Relaxed surfaces of Ag2SiSe2S (Cmc21)

Miller indices refer to the conventional cell with roughly a = 12.0 Å, b = 7.2 Å, c = 6.5 Å. A slab's termination, or an adsorbate's site, needn't be the most stable one. Unless it was free, the lattice is the bulk crystal's, which may come from another functional.

A (100) slab (8 Ag, 4 S, 8 Se and 4 Si atoms), relaxed in r2SCAN+rVV10:
24
Lattice="6.3727 0 0 0 7.2352 0 0 0 24.1551" pbc="T T F"
Se 5.691 1.574 7.092
Se 2.504 5.661 7.092
Ag 3.401 0.69 7.977
Ag 0.215 6.545 7.977
Si 6.194 2.556 9.015
Si 3.008 4.68 9.015
S 2.08 2.694 9.088
S 5.266 4.541 9.088
Ag 3.055 1.082 10.875
Se 5.666 1.466 10.911
Se 2.48 5.769 10.911
Ag 6.241 6.154 10.875
Se 2.48 2.151 13.244
Se 5.666 5.084 13.244
Ag 6.241 2.536 13.28
Ag 3.055 4.699 13.28
S 5.266 0.923 15.067
Si 3.008 1.062 15.14
Si 6.194 6.173 15.14
S 2.08 6.312 15.067
Ag 0.215 2.927 16.178
Ag 3.401 4.308 16.178
Se 2.504 2.043 17.063
Se 5.691 5.192 17.063

A (100) slab (12 Ag, 6 S, 12 Se and 6 Si atoms), relaxed in r2SCAN+rVV10 with the first 12 atoms held:
36
Lattice="6.3727 0 0 0 7.2352 0 0 0 30.1022" pbc="T T F"
Se 2.529 2.103 13.147
Se 5.715 5.132 13.147
Ag 6.354 2.634 13.475
Ag 3.168 4.601 13.475
S 5.288 0.91 15.051
Si 3.036 1.07 15.051
Si 6.223 6.166 15.051
S 2.101 6.325 15.051
Ag 6.354 2.634 16.627
Ag 3.168 4.601 16.627
Se 2.529 2.103 16.955
Se 5.715 5.132 16.955
Se 5.806 1.6 7.096
Se 2.62 5.636 7.096
Ag 3.513 0.683 7.911
Ag 0.326 6.552 7.911
Si 6.308 2.569 9.032
Si 3.122 4.666 9.032
S 2.201 2.673 9.069
S 5.387 4.563 9.069
Ag 3.2 0.986 10.791
Ag 0.014 6.249 10.791
Se 5.776 1.54 10.957
Se 2.589 5.695 10.957
Se 5.776 1.54 19.146
Se 2.589 5.695 19.146
Ag 3.2 0.986 19.312
Ag 0.014 6.249 19.312
S 2.201 2.673 21.033
S 5.387 4.563 21.033
Si 6.308 2.569 21.07
Si 3.122 4.666 21.07
Ag 3.513 0.683 22.191
Ag 0.326 6.552 22.191
Se 5.806 1.6 23.007
Se 2.62 5.636 23.007
